Relaxed surfaces of Zr3Ni4Sn3 (I-4m2)

Miller indices refer to the conventional cell with roughly a = 4.4 Å, c = 18.5 Å. A slab's termination, or an adsorbate's site, needn't be the most stable one. Unless it was free, the lattice is the bulk crystal's, which may come from another functional.

A (001) slab (8 Ni, 6 Sn and 6 Zr atoms), relaxed in r2SCAN with the first 10 atoms held:
20
Lattice="4.3509 0 0 0 4.3509 0 0 0 32.0898" pbc="T T F"
Zr 2.175 0 12.028
Sn 0 2.175 12.076
Ni 0 0 13.654
Ni 2.175 2.175 13.654
Sn 2.175 0 15.232
Zr 0 2.175 15.281
Ni 2.175 2.175 16.809
Zr 2.175 0 18.309
Sn 0 2.175 18.309
Ni 0 0 19.808
Ni 0 0 7.683
Sn 2.175 0 8.908
Zr 0 2.175 9.07
Ni 2.175 2.175 10.512
Zr 0 2.175 21.333
Sn 2.175 0 21.378
Ni 2.175 2.175 22.93
Ni 0 0 23.08
Zr 2.175 0 24.532
Sn 0 2.175 24.593

A (101) slab (12 Ni, 9 Sn and 9 Zr atoms), relaxed in r2SCAN with the first 10 atoms held:
30
Lattice="4.3509 0 0 -2.1755 9.5597 0 0 0 27.0213" pbc="T T F"
Sn 2.175 3.542 11.737
Ni 0 5.003 12.078
Zr 2.175 6.49 12.426
Ni 0 8.075 12.796
Sn 0 0.051 13.155
Ni 2.175 1.587 13.514
Zr 0 3.047 13.855
Sn 0 6.043 14.555
Ni 2.175 7.579 14.914
Zr 0 9.163 15.285
Sn 2.175 4.734 7.694
Ni 0 6.099 8.041
Zr 2.175 7.642 8.205
Ni 0 9.08 8.655
Sn 0 1.069 8.771
Ni 2.175 2.558 9.234
Zr 0 3.999 9.602
Sn 0 7.05 10.359
Ni 2.175 8.592 10.671
Zr 2.175 0.608 11.026
Sn 2.175 2.54 15.988
Ni 0 3.992 16.326
Zr 2.175 5.492 16.654
Ni 0 7.099 17.121
Sn 2.175 8.718 17.36
Ni 2.175 0.613 17.792
Zr 0 2.094 18.091
Sn 0 5.074 18.912
Ni 2.175 6.709 18.906
Zr 0 8.11 19.397

A (103) slab (12 Ni, 9 Sn and 9 Zr atoms), relaxed in r2SCAN with the first 10 atoms held:
30
Lattice="4.3509 0 0 -2.1755 11.3688 0 0 0 24.8403" pbc="T T F"
Ni 0 5.124 11.063
Sn 0 2.583 11.938
Sn 2.175 6.417 11.969
Sn 0 10.184 11.953
Ni 0 0.044 12.814
Ni 2.175 3.876 12.844
Ni 0 7.708 12.874
Zr 2.175 1.295 13.691
Zr 2.175 8.936 13.735
Zr 0 5.208 13.778
Ni 0 7.662 7.873
Sn 0 5.141 8.393
Sn 2.175 8.929 8.392
Sn 2.175 1.317 8.565
Ni 2.175 6.442 9.235
Ni 0 10.176 9.243
Ni 0 2.563 9.258
Zr 0 0.039 10.133
Zr 2.175 3.848 10.077
Zr 0 7.713 10.248
Ni 0 2.65 14.737
Sn 0 0.077 15.493
Sn 2.175 3.925 15.543
Sn 0 7.706 15.522
Ni 2.175 1.357 16.429
Ni 2.175 8.948 16.443
Ni 0 5.205 16.502
Zr 0 10.224 17.143
Zr 0 2.63 17.239
Zr 2.175 6.44 17.163

A (116) slab (20 Ni, 15 Sn and 15 Zr atoms), relaxed in r2SCAN:
50
Lattice="6.1531 0 0 0 13.1089 0 0 0 23.8449" pbc="T T F"
Sn 4.542 0.185 7.425
Sn 4.7 8.84 7.389
Zr 1.474 0.053 7.48
Sn 4.59 4.389 7.479
Zr 1.55 4.456 7.635
Ni 0.116 2.246 7.709
Ni 3.13 6.653 7.69
Zr 1.607 8.851 7.677
Ni 3.081 11.022 7.693
Ni 2.914 2.263 7.782
Ni 2.973 0.127 9.59
Zr 4.626 10.99 9.647
Ni 0.046 0.132 9.717
Ni 0.011 4.495 9.72
Sn 1.53 6.636 9.716
Zr 4.614 6.676 9.683
Ni 0.054 8.829 9.702
Sn 1.524 11.047 9.742
Zr 4.556 2.345 9.797
Sn 1.486 2.323 9.883
Ni 3.086 6.646 11.84
Sn 4.632 0.152 11.917
Zr 1.569 4.5 11.922
Sn 4.652 4.5 11.922
Zr 1.578 8.83 11.85
Sn 4.632 8.848 11.928
Ni 3.102 11.055 11.922
Ni 6.127 11.055 11.922
Zr 1.578 0.17 11.995
Ni 3.086 2.354 12.004
Sn 1.486 6.677 13.962
Zr 4.556 6.655 14.047
Ni 0.054 0.172 14.143
Sn 1.53 2.365 14.129
Ni 0.011 4.506 14.125
Ni 0.046 8.868 14.128
Sn 1.524 11.063 14.103
Zr 4.614 2.324 14.162
Zr 4.626 11.119 14.198
Ni 2.973 8.874 14.255
Ni 2.914 6.738 16.063
Ni 0.116 6.754 16.135
Zr 1.607 0.149 16.168
Ni 3.13 2.347 16.154
Zr 1.55 4.544 16.21
Ni 3.081 11.087 16.152
Sn 4.59 4.612 16.366
Sn 4.542 8.816 16.42
Zr 1.474 8.948 16.365
Sn 4.7 0.16 16.456

A (100) slab (20 Ni, 15 Sn and 15 Zr atoms), relaxed in r2SCAN:
50
Lattice="4.3509 0 0 0 18.6177 0 0 0 23.7019" pbc="T T F"
Sn 2.175 10.881 7.345
Sn 2.175 4.704 7.399
Sn 2.175 17.056 7.381
Zr 2.175 1.588 7.542
Zr 2.175 7.749 7.521
Ni 0 9.335 7.578
Ni 0 12.388 7.602
Zr 2.175 13.957 7.581
Ni 0 6.256 7.65
Ni 0 0.028 7.757
Ni 2.175 0.01 9.585
Ni 2.175 3.109 9.638
Zr 0 4.678 9.647
Sn 0 1.627 9.702
Sn 0 7.75 9.708
Ni 2.175 9.295 9.653
Zr 0 10.914 9.666
Sn 0 13.93 9.686
Ni 2.175 15.405 9.657
Zr 0 16.967 9.671
Ni 0 0.003 11.851
Zr 2.175 1.601 11.851
Sn 2.175 4.635 11.851
Ni 0 6.154 11.851
Zr 2.175 7.671 11.851
Ni 0 9.323 11.851
Sn 2.175 10.864 11.851
Ni 0 12.435 11.851
Zr 2.175 13.921 11.851
Sn 2.175 17.033 11.851
Sn 0 1.627 14
Sn 0 7.75 13.994
Ni 2.175 9.295 14.048
Zr 0 10.914 14.036
Sn 0 13.93 14.016
Ni 2.175 15.405 14.044
Zr 0 16.967 14.031
Ni 2.175 0.01 14.117
Ni 2.175 3.109 14.064
Zr 0 4.678 14.055
Ni 0 0.028 15.945
Ni 0 6.256 16.052
Ni 0 9.335 16.124
Ni 0 12.388 16.1
Zr 2.175 13.957 16.121
Zr 2.175 1.588 16.16
Zr 2.175 7.749 16.181
Sn 2.175 4.704 16.303
Sn 2.175 17.056 16.321
Sn 2.175 10.881 16.357
